Relaxed structures: Fddd TiSi2(001) on Fm-3m TaN(100)

6 cells of TiSi2(001) on 12 of TaN(100), with [110] along [011]; the film is strained by +2.1% and −4.0% in the plane and +0.5% along its normal. The learned potential PET-MAD placed the film on the substrate, for up to three pairs of terminations. DFT then relaxed up to 6 Å on each side of the interface, with the rest of the substrate held and the rest of the film rigid, and the same atoms of each slab alone.

The interface (72 N, 72 Si, 72 Ta and 36 Ti atoms), relaxed in r2SCAN+rVV10:
252
Lattice="-9.3095 0 0 -3.1032 -12.4126 0 0 0 38.4" pbc="T T F"
N -9.587 -9.41 7.019
N -6.484 -9.41 7.019
N -3.381 -9.41 7.019
N -9.587 -6.307 7.019
N -6.484 -6.307 7.019
N -3.381 -6.307 7.019
N -9.587 -3.204 7.019
N -6.484 -3.204 7.019
N -3.381 -3.204 7.019
N -6.484 -0.101 7.019
N -3.381 -0.101 7.019
N -0.277 -0.101 7.019
Ta -11.14 -10.965 7.38
Ta -8.037 -10.965 7.38
Ta -4.934 -10.965 7.38
Ta -11.14 -7.862 7.38
Ta -8.037 -7.862 7.38
Ta -4.934 -7.862 7.38
Ta -8.037 -4.759 7.38
Ta -4.934 -4.759 7.38
Ta -1.831 -4.759 7.38
Ta -8.037 -1.655 7.38
Ta -4.934 -1.655 7.38
Ta -1.831 -1.655 7.38
Ta -9.547 -9.388 9.305
Ta -6.444 -9.388 9.305
Ta -3.341 -9.388 9.305
Ta -9.547 -6.285 9.305
Ta -6.444 -6.285 9.305
Ta -3.341 -6.285 9.305
Ta -9.547 -3.182 9.305
Ta -6.444 -3.182 9.305
Ta -3.341 -3.182 9.305
Ta -6.444 -0.079 9.305
Ta -3.341 -0.079 9.305
Ta -0.238 -0.079 9.305
N -11.098 -10.936 9.556
N -7.995 -10.936 9.556
N -4.892 -10.936 9.556
N -11.098 -7.833 9.556
N -7.995 -7.833 9.556
N -4.892 -7.833 9.556
N -7.995 -4.73 9.556
N -4.892 -4.73 9.556
N -1.789 -4.73 9.556
N -7.995 -1.627 9.556
N -4.892 -1.627 9.556
N -1.789 -1.627 9.556
N -9.61 -9.402 11.56
N -6.507 -9.402 11.56
N -3.404 -9.402 11.56
N -9.61 -6.299 11.56
N -6.507 -6.299 11.56
N -3.404 -6.299 11.56
N -9.61 -3.196 11.56
N -6.507 -3.196 11.56
N -3.404 -3.196 11.56
N -6.507 -0.093 11.56
N -3.404 -0.093 11.56
N -0.301 -0.093 11.56
Ta -11.154 -10.951 11.771
Ta -8.05 -10.951 11.771
Ta -4.947 -10.951 11.771
Ta -11.154 -7.848 11.771
Ta -8.05 -7.848 11.771
Ta -4.947 -7.848 11.771
Ta -8.05 -4.744 11.771
Ta -4.947 -4.744 11.771
Ta -1.844 -4.744 11.771
Ta -8.05 -1.641 11.771
Ta -4.947 -1.641 11.771
Ta -1.844 -1.641 11.771
Ta -6.527 -12.312 13.793
Ta -6.417 -9.518 13.819
Ta -9.53 -9.273 13.808
Ta -3.35 -9.247 13.768
N -7.845 -7.824 13.843
Ta -9.572 -6.37 13.797
Ta -3.306 -6.44 13.768
Ta -6.433 -6.162 13.831
N -4.696 -4.757 13.808
Ta -6.486 -3.402 13.838
Ta -9.763 -3.243 13.774
N -4.946 -1.652 13.819
N -1.806 -1.416 13.805
Ta -6.572 -0.104 13.809
Ta -0.06 -0.103 13.795
N -4.728 -10.993 13.866
N -11.092 -10.778 13.869
Ta -3.237 -3.157 13.891
N -8.017 -1.873 13.874
N -8.177 -10.9 14.056
N -5.003 -7.827 14.056
N -1.857 -4.889 14.081
N -8.168 -4.761 14.067
N -11.084 -7.861 14.209
Ta -11.122 -11.11 15.94
Ta -5.027 -4.728 15.909
Ta -4.856 -1.764 15.937
Ta -1.881 -1.78 15.891
Ta -5.066 -10.935 15.973
N -3.364 -9.495 15.976
Ta -8.1 -7.819 15.959
N -9.577 -3.184 15.982
Ta -7.99 -1.514 15.965
N -3.382 -0.164 16.034
N -6.297 -0.092 16.01
N -0.405 -0.126 15.98
N -9.617 -9.398 16.105
N -6.47 -9.277 16.053
N -9.619 -6.371 16.137
N -6.494 -6.313 16.141
N -3.43 -6.257 16.103
N -6.597 -3.211 16.097
N -3.332 -3.368 16.156
Ta -7.943 -10.927 16.3
Ta -4.82 -7.885 16.351
Ta -11.251 -7.84 16.44
Ta -8.139 -4.765 16.363
Ta -1.772 -4.849 16.396
N -11.163 -10.897 18.021
N -4.795 -10.937 18.023
N -7.978 -7.966 18.03
N -5.041 -4.654 18.008
N -8.177 -1.795 18.014
N -1.818 -1.73 17.981
N -4.919 -1.558 18.005
Ta -6.633 -0.178 18.22
Ta -6.553 -9.641 18.333
Ta -3.278 -9.317 18.307
Ta -9.782 -3.325 18.291
Ta -0.109 -0.113 18.256
Ta -9.373 -9.687 18.445
Ta -6.478 -3.051 18.41
Ta -3.526 -3.091 18.433
N -7.944 -11.392 18.454
N -5.034 -7.979 18.46
N -8.007 -4.671 18.487
N -10.907 -7.977 18.574
Ta -9.377 -6.478 18.63
Ta -6.5 -6.311 18.565
Ta -3.623 -6.154 18.57
N -1.988 -4.799 18.601
Ta -3.042 -0.116 18.594
Ti -5.371 -8.297 20.548
Ti -8.148 -12.356 20.585
Si -10.577 -11.253 20.649
Ti -10.342 -8.389 20.64
Ti -7.71 -4.322 20.553
Si -7.457 -1.468 20.618
Si -7.915 -9.582 20.741
Si -7.774 -7.041 20.743
Ti -2.748 -4.286 20.705
Si -5.149 -3.024 20.701
Si -2.799 -1.561 20.743
Si -5.685 -11.016 20.751
Si -3.368 -9.952 20.837
Si -5.278 -5.585 20.751
Si -9.792 -2.722 20.841
Si -3.081 -6.881 20.994
Si -9.995 -5.785 21.018
Ti -0.506 -0.137 20.958
Si -5.083 -1.522 22.741
Si -8.064 -11.054 22.814
Si -5.457 -6.976 22.847
Si -7.533 -2.853 22.816
Si -10.257 -9.798 22.874
Si -5.599 -9.713 22.858
Ti -7.858 -8.35 22.933
Si -7.668 -5.647 22.852
Ti -5.278 -4.246 22.914
Si -2.895 -2.852 22.911
Ti -7.318 -0.118 22.875
Ti -2.719 -0.099 22.915
Si -3.422 -11.124 23.002
Ti -3.211 -8.401 22.956
Si -10.14 -7.095 22.981
Si -2.992 -5.571 22.978
Ti -9.912 -4.245 22.961
Si -0.399 -1.519 22.999
Si -9.191 -11.847 25.011
Ti -6.832 -10.445 25.002
Si -9.105 -9.06 25.035
Si -6.613 -7.708 25.038
Ti -8.876 -6.312 25.03
Ti -4.253 -6.317 25.032
Si -6.51 -4.911 25.036
Si -8.665 -3.567 25.039
Si -4.042 -3.58 25.039
Ti -6.298 -2.174 24.998
Ti -1.659 -2.185 25.05
Si -3.943 -0.78 25.021
Si -4.58 -11.858 25.059
Ti -11.473 -10.443 25.052
Si -4.446 -9.052 25.054
Si -2 -7.713 25.069
Si -1.824 -4.915 25.067
Si -8.55 -0.762 25.052
Si -11.54 -11.856 27.154
Si -6.885 -11.856 27.154
Ti -9.15 -10.451 27.159
Ti -4.495 -10.451 27.159
Si -11.413 -9.045 27.154
Si -6.758 -9.045 27.154
Si -8.954 -7.718 27.154
Si -4.299 -7.718 27.154
Ti -6.564 -6.313 27.159
Ti -1.909 -6.313 27.159
Si -8.827 -4.907 27.154
Si -4.172 -4.907 27.154
Si -6.368 -3.581 27.154
Si -1.713 -3.581 27.154
Ti -8.633 -2.175 27.159
Ti -3.978 -2.175 27.159
Si -6.241 -0.77 27.154
Si -1.586 -0.77 27.154
Si -10.388 -11.141 29.267
Si -5.733 -11.141 29.267
Si -7.917 -9.751 29.267
Si -3.262 -9.751 29.267
Ti -10.187 -8.377 29.281
Ti -5.532 -8.377 29.281
Si -7.802 -7.003 29.267
Si -3.147 -7.003 29.267
Si -9.985 -5.613 29.267
Si -5.331 -5.613 29.267
Ti -7.601 -4.24 29.281
Ti -2.946 -4.24 29.281
Si -9.87 -2.866 29.267
Si -5.216 -2.866 29.267
Si -7.399 -1.476 29.267
Si -2.745 -1.476 29.267
Ti -5.015 -0.102 29.281
Ti -0.36 -0.102 29.281
Si -8.03 -11.024 31.377
Si -3.375 -11.024 31.377
Si -10.275 -9.864 31.38
Si -5.621 -9.864 31.38
Ti -7.859 -8.377 31.41
Ti -3.204 -8.377 31.41
Si -10.099 -6.886 31.377
Si -5.444 -6.886 31.377
Si -7.689 -5.726 31.38
Si -3.035 -5.726 31.38
Ti -9.928 -4.239 31.41
Ti -5.273 -4.239 31.41
Si -7.513 -2.749 31.377
Si -2.858 -2.749 31.377
Si -5.103 -1.589 31.38
Si -0.449 -1.589 31.38
Ti -7.342 -0.102 31.41
Ti -2.687 -0.102 31.41

The slab of Fm-3m TaN(100) alone (72 N and 72 Ta atoms), relaxed in r2SCAN+rVV10:
144
Lattice="-9.3095 0 0 -3.1032 -12.4126 0 0 0 25.6" pbc="T T F"
N -9.587 -9.41 7.027
N -6.484 -9.41 7.027
N -3.381 -9.41 7.027
N -9.587 -6.307 7.027
N -6.484 -6.307 7.027
N -3.381 -6.307 7.027
N -9.587 -3.204 7.027
N -6.484 -3.204 7.027
N -3.381 -3.204 7.027
N -6.484 -0.101 7.027
N -3.381 -0.101 7.027
N -0.277 -0.101 7.027
Ta -11.14 -10.965 7.388
Ta -8.037 -10.965 7.388
Ta -4.934 -10.965 7.388
Ta -11.14 -7.862 7.388
Ta -8.037 -7.862 7.388
Ta -4.934 -7.862 7.388
Ta -8.037 -4.759 7.388
Ta -4.934 -4.759 7.388
Ta -1.831 -4.759 7.388
Ta -8.037 -1.655 7.388
Ta -4.934 -1.655 7.388
Ta -1.831 -1.655 7.388
Ta -9.547 -9.388 9.313
Ta -6.444 -9.388 9.313
Ta -3.341 -9.388 9.313
Ta -9.547 -6.285 9.313
Ta -6.444 -6.285 9.313
Ta -3.341 -6.285 9.313
Ta -9.547 -3.182 9.313
Ta -6.444 -3.182 9.313
Ta -3.341 -3.182 9.313
Ta -6.444 -0.079 9.313
Ta -3.341 -0.079 9.313
Ta -0.238 -0.079 9.313
N -11.098 -10.936 9.565
N -7.995 -10.936 9.565
N -4.892 -10.936 9.565
N -11.098 -7.833 9.565
N -7.995 -7.833 9.565
N -4.892 -7.833 9.565
N -7.995 -4.73 9.565
N -4.892 -4.73 9.565
N -1.789 -4.73 9.565
N -7.995 -1.627 9.565
N -4.892 -1.627 9.565
N -1.789 -1.627 9.565
N -9.61 -9.402 11.568
N -6.507 -9.402 11.568
N -3.404 -9.402 11.568
N -9.61 -6.299 11.568
N -6.507 -6.299 11.568
N -3.404 -6.299 11.568
N -9.61 -3.196 11.568
N -6.507 -3.196 11.568
N -3.404 -3.196 11.568
N -6.507 -0.093 11.568
N -3.404 -0.093 11.568
N -0.301 -0.093 11.568
Ta -11.154 -10.951 11.78
Ta -8.05 -10.951 11.78
Ta -4.947 -10.951 11.78
Ta -11.154 -7.848 11.78
Ta -8.05 -7.848 11.78
Ta -4.947 -7.848 11.78
Ta -8.05 -4.744 11.78
Ta -4.947 -4.744 11.78
Ta -1.844 -4.744 11.78
Ta -8.05 -1.641 11.78
Ta -4.947 -1.641 11.78
Ta -1.844 -1.641 11.78
Ta -12.368 -12.358 13.741
Ta -9.26 -12.366 13.74
Ta -6.163 -12.358 13.741
Ta -9.267 -9.255 13.741
Ta -6.159 -9.259 13.74
Ta -3.053 -9.261 13.74
Ta -9.261 -6.16 13.74
Ta -6.158 -6.158 13.74
Ta -3.061 -6.152 13.741
Ta -9.263 -3.051 13.74
Ta -3.054 -3.056 13.739
Ta -6.164 -3.047 13.74
N -10.823 -10.814 14.05
N -7.726 -10.808 14.049
N -10.828 -7.705 14.049
N -7.723 -4.604 14.047
N -4.622 -4.602 14.045
N -1.513 -4.609 14.048
N -7.725 -1.499 14.049
N -4.616 -1.505 14.05
N -1.519 -1.499 14.048
N -4.619 -10.811 14.051
N -7.72 -7.712 14.052
N -4.618 -7.71 14.05
N -6.258 -12.407 16.024
N -3.154 -12.408 16.026
N -9.363 -9.3 16.026
N -6.254 -9.306 16.026
N -3.149 -9.307 16.026
N -9.356 -6.205 16.022
N -6.255 -6.202 16.022
N -3.157 -6.197 16.023
N -9.36 -3.098 16.021
N -6.259 -3.095 16.022
N -3.148 -3.106 16.021
N -6.25 -0.003 16.024
Ta -7.805 -4.651 16.248
Ta -1.597 -4.653 16.249
Ta -4.707 -4.647 16.247
Ta -4.696 -1.554 16.25
Ta -7.808 -1.545 16.25
Ta -10.904 -10.86 16.25
Ta -7.809 -10.855 16.251
Ta -4.703 -10.856 16.252
Ta -10.912 -7.75 16.251
Ta -7.804 -7.753 16.252
Ta -4.699 -7.754 16.251
Ta -1.6 -1.55 16.25
Ta -12.37 -12.373 18.175
Ta -9.267 -12.372 18.174
Ta -6.163 -12.371 18.174
Ta -9.265 -9.268 18.176
Ta -6.161 -9.27 18.176
Ta -3.059 -9.268 18.175
Ta -9.266 -6.171 18.174
Ta -6.163 -6.171 18.172
Ta -3.058 -6.173 18.173
Ta -9.266 -3.06 18.172
Ta -6.165 -3.061 18.172
Ta -3.061 -3.058 18.172
N -10.825 -10.82 18.57
N -7.72 -10.823 18.572
N -4.616 -10.821 18.573
N -10.821 -7.722 18.575
N -7.719 -7.719 18.575
N -4.618 -7.719 18.574
N -7.722 -4.617 18.566
N -4.616 -4.618 18.562
N -1.515 -4.615 18.564
N -7.72 -1.511 18.572
N -4.619 -1.51 18.571
N -1.515 -1.512 18.572

The strained slab of Fddd TiSi2(001) alone (72 Si and 36 Ti atoms), relaxed in r2SCAN+rVV10:
108
Lattice="-9.3095 0 0 -3.1032 -12.4126 0 0 0 24" pbc="T T F"
Ti -8.183 -12.351 6.688
Ti -3.529 -12.351 6.688
Si -10.444 -10.875 6.699
Si -5.789 -10.875 6.699
Si -7.993 -9.689 6.699
Si -3.338 -9.689 6.699
Ti -10.252 -8.214 6.688
Ti -5.597 -8.214 6.688
Si -7.857 -6.737 6.699
Si -3.203 -6.737 6.699
Si -10.062 -5.552 6.699
Si -5.407 -5.552 6.699
Ti -7.666 -4.076 6.688
Ti -3.011 -4.076 6.688
Si -9.926 -2.6 6.699
Si -5.271 -2.6 6.699
Si -7.476 -1.414 6.699
Si -2.821 -1.414 6.699
Ti -10.51 -12.351 8.793
Ti -5.856 -12.351 8.793
Si -8.119 -10.962 8.824
Si -3.465 -10.962 8.824
Si -10.315 -9.603 8.824
Si -5.66 -9.603 8.824
Ti -7.924 -8.213 8.793
Ti -3.27 -8.213 8.793
Si -10.188 -6.824 8.824
Si -5.533 -6.824 8.824
Si -7.729 -5.465 8.824
Si -3.074 -5.465 8.824
Ti -9.993 -4.076 8.793
Ti -5.338 -4.076 8.793
Si -7.602 -2.686 8.824
Si -2.947 -2.686 8.824
Si -5.143 -1.328 8.824
Si -0.488 -1.328 8.824
Si -9.283 -11.69 10.943
Si -4.628 -11.69 10.943
Ti -11.544 -10.284 10.943
Ti -6.889 -10.284 10.943
Si -9.151 -8.878 10.944
Si -4.496 -8.878 10.944
Si -6.697 -7.552 10.943
Si -2.042 -7.552 10.943
Ti -8.958 -6.146 10.943
Ti -4.303 -6.146 10.943
Si -6.565 -4.741 10.944
Si -1.91 -4.741 10.944
Si -8.765 -3.414 10.943
Si -4.111 -3.414 10.943
Ti -6.372 -2.009 10.943
Ti -1.717 -2.009 10.943
Si -8.634 -0.603 10.944
Si -3.979 -0.603 10.944
Si -11.606 -11.69 13.051
Si -6.951 -11.69 13.051
Ti -9.215 -10.285 13.056
Ti -4.561 -10.285 13.056
Si -11.478 -8.879 13.05
Si -6.824 -8.879 13.05
Si -9.02 -7.552 13.051
Si -4.365 -7.552 13.051
Ti -6.629 -6.147 13.056
Ti -1.975 -6.147 13.056
Si -8.892 -4.741 13.05
Si -4.238 -4.741 13.05
Si -6.434 -3.415 13.051
Si -1.779 -3.415 13.051
Ti -8.698 -2.01 13.056
Ti -4.043 -2.01 13.056
Si -6.306 -0.604 13.05
Si -1.652 -0.604 13.05
Ti -8.183 -12.349 15.178
Ti -3.529 -12.349 15.178
Si -10.453 -10.975 15.163
Si -5.798 -10.975 15.163
Si -7.982 -9.585 15.163
Si -3.327 -9.585 15.163
Ti -10.252 -8.211 15.178
Ti -5.597 -8.211 15.178
Si -7.867 -6.837 15.163
Si -3.212 -6.837 15.163
Si -10.051 -5.447 15.163
Si -5.396 -5.447 15.163
Ti -7.666 -4.074 15.178
Ti -3.011 -4.074 15.178
Si -9.936 -2.7 15.163
Si -5.281 -2.7 15.163
Si -7.465 -1.31 15.163
Si -2.81 -1.31 15.163
Ti -10.511 -12.348 17.307
Ti -5.856 -12.348 17.307
Si -8.095 -10.858 17.274
Si -3.441 -10.858 17.274
Si -10.341 -9.698 17.276
Si -5.686 -9.698 17.276
Ti -7.925 -8.211 17.307
Ti -3.27 -8.211 17.307
Si -10.164 -6.72 17.274
Si -5.51 -6.72 17.274
Si -7.755 -5.56 17.276
Si -3.1 -5.56 17.276
Ti -9.993 -4.073 17.307
Ti -5.339 -4.073 17.307
Si -7.578 -2.583 17.274
Si -2.924 -2.583 17.274
Si -5.169 -1.423 17.276
Si -0.514 -1.423 17.276
